Relaxed structures: LuInO3

In LuInO3, one In atom in 8 was replaced by Al or Sn. All runs used one cell of 40 atoms, in which the atoms and the lattice relaxed.

LuInO3 (Pnma), relaxed in r2SCAN:
{"group": "Pnma", "cell": {"a": 5.719, "b": 8.159, "c": 5.402}, "sites": [["In", "4a", 0, 0, 0], ["Lu", "4c", 0.0636, 0.25, 0.4743], ["O", "4c", 0.0763, 0.75, 0.1518], ["O", "8d", 0.1908, 0.5799, 0.687]]}

LuInO3 (Pnma), relaxed in PBEsol:
{"group": "Pnma", "cell": {"a": 5.705, "b": 8.172, "c": 5.385}, "sites": [["In", "4a", 0, 0, 0], ["Lu", "4c", 0.0646, 0.25, 0.4729], ["O", "4c", 0.0776, 0.75, 0.1539], ["O", "8d", 0.1916, 0.5816, 0.6879]]}

LuInO3 (Pnma), relaxed in r2SCAN+rVV10+SOC:
{"group": "Pnma", "cell": {"a": 5.714, "b": 8.094, "c": 5.388}, "sites": [["In", "4a", 0, 0, 0], ["Lu", "4c", 0.0648, 0.25, 0.475], ["O", "4c", 0.076, 0.75, 0.1518], ["O", "8d", 0.1896, 0.5791, 0.6853]]}

LuInO3 (Pnma), relaxed in HSE12+SOC:
{"group": "Pnma", "cell": {"a": 5.7, "b": 8.154, "c": 5.395}, "sites": [["In", "4a", 0, 0, 0], ["Lu", "4c", 0.0631, 0.25, 0.4737], ["O", "4c", 0.0753, 0.75, 0.15], ["O", "8d", 0.1926, 0.5798, 0.6893]]}

Al substituting for In in LuInO3 (Pnma), 1 in 8, relaxed in r2SCAN:
40
Lattice="-5.6828 -0.0209 -5.3548 5.6922 0.0311 -5.3646 -0.0382 -8.0489 0.0079" pbc="T T T"
O 0.348 -1.87 -10.001
O -1.015 -7.566 -9.15
O -1.114 -4.723 -9.063
Lu 0.342 -6.111 -8.227
Lu -0.36 -1.942 -7.958
O -3.271 -6.042 -7.243
O 2.404 -6.032 -7.246
O 1.095 -0.582 -7.052
O 1.082 -3.313 -7.04
O 3.94 -3.322 -6.373
O -1.775 -3.336 -6.349
O -1.781 -0.576 -6.345
O 4.03 -0.504 -6.27
O -0.468 -6.045 -6.198
Lu -3.26 -1.936 -5.48
Lu 2.494 -1.937 -5.491
In -0.014 -4.019 -5.356
In 0.005 0.005 -5.36
Lu -2.523 -6.102 -5.221
Lu 3.231 -6.103 -5.231
O 0.439 -1.993 -4.513
O -4.059 -7.535 -4.442
O 1.752 -7.463 -4.366
O 1.747 -4.703 -4.362
O -3.969 -4.717 -4.338
O -1.124 -7.456 -3.66
O -1.111 -4.726 -3.672
O -2.433 -2.007 -3.465
O 3.242 -1.997 -3.469
Lu 0.332 -6.097 -2.753
In -2.86 -4.035 -2.673
In 2.827 -4.009 -2.678
In -2.841 -0.01 -2.677
In 2.846 0.016 -2.682
Lu -0.371 -1.928 -2.485
O 1.085 -3.316 -1.648
O 0.986 -0.473 -1.561
O -0.377 -6.169 -0.711
In -0.019 -4.024 0.004
Al 0 0 0

Al substituting for In in LuInO3 (Pnma), 1 in 8, relaxed in PBEsol:
40
Lattice="-5.6718 -0.0219 -5.3407 5.6814 0.0322 -5.3507 -0.0396 -8.052 0.0081" pbc="T T T"
O 0.352 -1.871 -9.965
O -1.013 -7.569 -9.123
O -1.121 -4.746 -9.048
Lu 0.343 -6.118 -8.209
Lu -0.366 -1.94 -7.93
O -3.273 -6.043 -7.212
O 2.39 -6.033 -7.216
O 1.087 -3.296 -7.014
O 1.089 -0.583 -7.038
O 3.938 -3.3 -6.363
O -1.761 -3.311 -6.344
O -1.782 -0.575 -6.323
O -0.477 -6.047 -6.192
O 4.019 -0.502 -6.249
Lu -3.258 -1.932 -5.47
Lu 2.485 -1.928 -5.483
In -0.015 -4.021 -5.342
In 0.005 0.005 -5.346
Lu -2.515 -6.114 -5.2
Lu 3.228 -6.11 -5.213
O 0.447 -1.995 -4.492
O -4.049 -7.54 -4.434
O 1.752 -7.467 -4.361
O -3.968 -4.742 -4.32
O 1.731 -4.73 -4.339
O -1.117 -4.746 -3.669
O -1.119 -7.458 -3.645
O -2.42 -2.009 -3.467
O 3.243 -1.998 -3.472
Lu 0.336 -6.102 -2.753
In -2.856 -4.037 -2.666
In 2.821 -4.01 -2.671
In -2.836 -0.011 -2.67
In 2.841 0.016 -2.675
Lu -0.373 -1.924 -2.474
O 1.091 -3.296 -1.636
O 0.983 -0.473 -1.56
O -0.382 -6.171 -0.718
In -0.02 -4.026 0.004
Al 0 0 0

Al substituting for In in LuInO3 (Pnma), 1 in 8, relaxed in r2SCAN+rVV10+SOC:
40
Lattice="-5.6761 -0.0223 -5.3387 5.6861 0.0272 -5.3491 -0.0366 -7.9941 0.0041" pbc="T T T"
O 0.345 -1.859 -9.977
O -1.009 -7.525 -9.119
O -1.105 -4.69 -9.029
Lu 0.349 -6.075 -8.202
Lu -0.365 -1.931 -7.941
O -3.264 -6.003 -7.222
O 2.404 -5.992 -7.225
O 1.078 -3.294 -7.027
O 1.085 -0.573 -7.042
O -1.777 -3.319 -6.325
O 3.93 -3.31 -6.348
O -1.785 -0.568 -6.316
O -0.466 -6.005 -6.184
O 4.022 -0.502 -6.248
Lu -3.261 -1.928 -5.464
Lu 2.485 -1.927 -5.475
In -0.013 -3.995 -5.342
In 0.005 0.002 -5.344
Lu -2.512 -6.062 -5.209
Lu 3.234 -6.061 -5.22
O 0.439 -1.984 -4.5
O -4.049 -7.487 -4.436
O 1.759 -7.422 -4.368
O 1.751 -4.67 -4.359
O -3.957 -4.679 -4.336
O -1.104 -4.695 -3.657
O -1.112 -7.416 -3.642
O -2.43 -1.997 -3.459
O 3.238 -1.986 -3.462
Lu 0.338 -6.058 -2.743
In -2.856 -4.008 -2.667
In 2.825 -3.983 -2.673
In -2.838 -0.011 -2.669
In 2.843 0.014 -2.675
Lu -0.376 -1.914 -2.481
O 1.079 -3.299 -1.655
O 0.982 -0.464 -1.565
O -0.371 -6.13 -0.706
In -0.018 -3.997 0.002
Al 0 0 0

Al substituting for In in LuInO3 (Pnma), 1 in 8, relaxed in HSE06:
40
Lattice="-5.676 -0.0198 -5.3612 5.6835 0.034 -5.3691 -0.0393 -8.0707 0.0109" pbc="T T T"
O 0.345 -1.874 -10.011
O -1.026 -7.578 -9.166
O -1.121 -4.728 -9.082
Lu 0.335 -6.121 -8.237
Lu -0.358 -1.946 -7.959
O -3.264 -6.057 -7.257
O 2.402 -6.047 -7.26
O 1.085 -3.325 -7.036
O 1.105 -0.589 -7.043
O -1.769 -3.348 -6.363
O 3.941 -3.331 -6.388
O -1.766 -0.584 -6.369
O 4.028 -0.504 -6.286
O -0.465 -6.062 -6.195
Lu -3.252 -1.939 -5.487
Lu 2.493 -1.944 -5.496
In -0.016 -4.028 -5.36
In 0.004 0.007 -5.365
Lu -2.525 -6.112 -5.223
Lu 3.22 -6.118 -5.233
O 0.433 -1.995 -4.524
O -4.06 -7.552 -4.434
O 1.737 -4.708 -4.356
O 1.734 -7.473 -4.35
O -3.973 -4.725 -4.331
O -1.137 -7.468 -3.676
O -1.116 -4.731 -3.684
O -2.433 -2.009 -3.459
O 3.232 -1.999 -3.462
Lu 0.326 -6.111 -2.76
In -2.858 -4.045 -2.675
In 2.822 -4.018 -2.679
In -2.838 -0.01 -2.681
In 2.842 0.017 -2.685
Lu -0.367 -1.936 -2.482
O 1.09 -3.328 -1.638
O 0.994 -0.478 -1.553
O -0.377 -6.183 -0.708
In -0.02 -4.035 0.005
Al 0 0 0

Al substituting for In in LuInO3 (Pnma), 1 in 8, relaxed in HSE12+SOC:
40
Lattice="-5.6654 -0.0202 -5.3513 5.6726 0.0333 -5.3589 -0.0392 -8.042 0.0101" pbc="T T T"
O 0.342 -1.868 -9.997
O -1.025 -7.554 -9.149
O -1.119 -4.708 -9.064
Lu 0.335 -6.099 -8.221
Lu -0.359 -1.939 -7.945
O 2.399 -6.026 -7.25
O -3.256 -6.036 -7.247
O 1.083 -3.316 -7.023
O 1.103 -0.584 -7.03
O -1.766 -3.34 -6.351
O 3.933 -3.324 -6.376
O -1.763 -0.579 -6.357
O 4.02 -0.502 -6.275
O -0.462 -6.04 -6.181
Lu -3.246 -1.933 -5.476
Lu 2.487 -1.939 -5.485
In -0.016 -4.014 -5.35
In 0.004 0.007 -5.355
Lu -2.519 -6.09 -5.215
Lu 3.214 -6.096 -5.224
O 0.43 -1.989 -4.519
O -4.052 -7.527 -4.425
O 1.731 -7.449 -4.343
O -3.965 -4.704 -4.324
O 1.734 -4.689 -4.349
O -1.135 -7.445 -3.67
O -1.115 -4.713 -3.677
O 3.224 -1.992 -3.453
O -2.431 -2.003 -3.45
Lu 0.327 -6.09 -2.755
In -2.852 -4.031 -2.671
In 2.817 -4.004 -2.674
In -2.833 -0.01 -2.676
In 2.836 0.017 -2.679
Lu -0.367 -1.93 -2.479
O 1.087 -3.321 -1.636
O 0.993 -0.474 -1.551
O -0.374 -6.161 -0.703
In -0.02 -4.021 0.005
Al 0 0 0

Sn substituting for In in LuInO3 (Pnma), 1 in 8, relaxed in r2SCAN:
40
Lattice="-5.7272 -0.0016 -5.4114 5.7357 -0.0066 -5.4203 0.0037 -8.1908 -0.0063" pbc="T T T"
O 0.436 -1.971 -10.023
O -1.029 -7.583 -9.158
O -1.11 -4.797 -9.174
Lu 0.37 -6.111 -8.248
Lu -0.361 -2.039 -7.968
O 2.426 -6.155 -7.309
O -3.305 -6.148 -7.298
O 1.061 -3.487 -7.156
O 1.138 -0.703 -7.076
O -1.767 -3.46 -6.423
O 3.959 -3.459 -6.428
O -1.757 -0.696 -6.447
O 4.005 -0.661 -6.397
O -0.448 -6.149 -6.251
Lu 2.508 -2.07 -5.55
Lu -3.201 -2.072 -5.548
In 0.006 -4.099 -5.419
In 0.004 -0.004 -5.416
Lu -2.496 -6.129 -5.288
Lu 3.213 -6.127 -5.29
O 0.46 -2.05 -4.587
O -3.993 -7.538 -4.441
O 1.769 -7.503 -4.391
O -3.947 -4.74 -4.41
O 1.779 -4.739 -4.415
O -1.126 -7.496 -3.762
O -1.049 -4.712 -3.682
O 3.318 -2.051 -3.54
O -2.414 -2.044 -3.529
Lu 0.373 -6.16 -2.87
In -2.862 -4.096 -2.709
In 2.87 -4.099 -2.713
In -2.864 -0.001 -2.706
In 2.868 -0.003 -2.71
Lu -0.358 -2.088 -2.59
O 1.122 -3.402 -1.664
O 1.041 -0.615 -1.68
O -0.424 -6.228 -0.815
In 0.002 -4.095 -0.003
Sn 0 0 0

Sn substituting for In in LuInO3 (Pnma), 1 in 8, relaxed in PBEsol:
40
Lattice="-5.7157 -0.0009 -5.3974 5.7223 -0.0065 -5.4043 0.0041 -8.1978 -0.0057" pbc="T T T"
O 0.441 -1.972 -9.984
O -1.114 -4.812 -9.154
O -1.031 -7.575 -9.131
Lu 0.374 -6.112 -8.231
Lu -0.367 -2.041 -7.939
O -3.307 -6.155 -7.268
O 2.414 -6.161 -7.278
O 1.054 -3.487 -7.14
O 1.142 -0.721 -7.048
O -1.764 -3.455 -6.405
O 3.952 -3.45 -6.413
O -1.749 -0.71 -6.435
O 3.996 -0.675 -6.383
O -0.454 -6.154 -6.244
Lu -3.2 -2.072 -5.539
Lu 2.497 -2.074 -5.539
In 0.005 -4.103 -5.404
In 0.003 -0.004 -5.401
Lu -2.486 -6.132 -5.268
Lu 3.21 -6.133 -5.268
O 0.465 -2.051 -4.564
O -3.985 -7.53 -4.424
O 1.76 -7.495 -4.372
O -3.942 -4.755 -4.394
O 1.775 -4.75 -4.402
O -1.131 -7.484 -3.759
O -1.043 -4.718 -3.668
O -2.403 -2.044 -3.53
O 3.317 -2.05 -3.539
Lu 0.377 -6.164 -2.869
In -2.856 -4.099 -2.702
In 2.863 -4.102 -2.705
In -2.858 0 -2.699
In 2.861 -0.003 -2.702
Lu -0.363 -2.093 -2.576
O 1.125 -3.394 -1.653
O 1.042 -0.63 -1.676
O -0.43 -6.234 -0.824
In 0.002 -4.099 -0.003
Sn 0 0 0

Sn substituting for In in LuInO3 (Pnma), 1 in 8, relaxed in HSE06:
40
Lattice="-5.7153 -0.0048 -5.4122 5.7257 -0.0047 -5.4231 0 -8.2303 -0.0073" pbc="T T T"
O 0.433 -1.976 -10.034
O -1.045 -7.62 -9.181
O -1.117 -4.824 -9.189
Lu 0.364 -6.152 -8.26
Lu -0.357 -2.048 -7.964
O -3.296 -6.177 -7.306
O 2.422 -6.181 -7.318
O 1.088 -3.476 -7.125
O 1.14 -0.693 -7.073
O 3.969 -3.466 -6.451
O -1.743 -0.697 -6.46
O -1.747 -3.465 -6.446
O 4.009 -0.662 -6.413
O -0.444 -6.176 -6.249
Lu -3.19 -2.08 -5.556
Lu 2.504 -2.077 -5.561
In 0.005 -4.12 -5.421
In 0.005 -0.005 -5.418
Lu -2.494 -6.163 -5.281
Lu 3.2 -6.16 -5.287
O 0.455 -2.064 -4.593
O -3.999 -7.578 -4.43
O 1.753 -7.543 -4.382
O -3.959 -4.774 -4.391
O 1.757 -4.775 -4.397
O -1.13 -7.547 -3.77
O -1.078 -4.764 -3.718
O -2.412 -2.059 -3.524
O 3.307 -2.063 -3.536
Lu 0.367 -6.192 -2.879
In -2.858 -4.118 -2.71
In 2.863 -4.118 -2.715
In -2.858 -0.002 -2.706
In 2.863 -0.002 -2.712
Lu -0.354 -2.088 -2.583
O 1.127 -3.416 -1.654
O 1.055 -0.62 -1.662
O -0.423 -6.263 -0.809
In 0 -4.115 -0.004
Sn 0 0 0
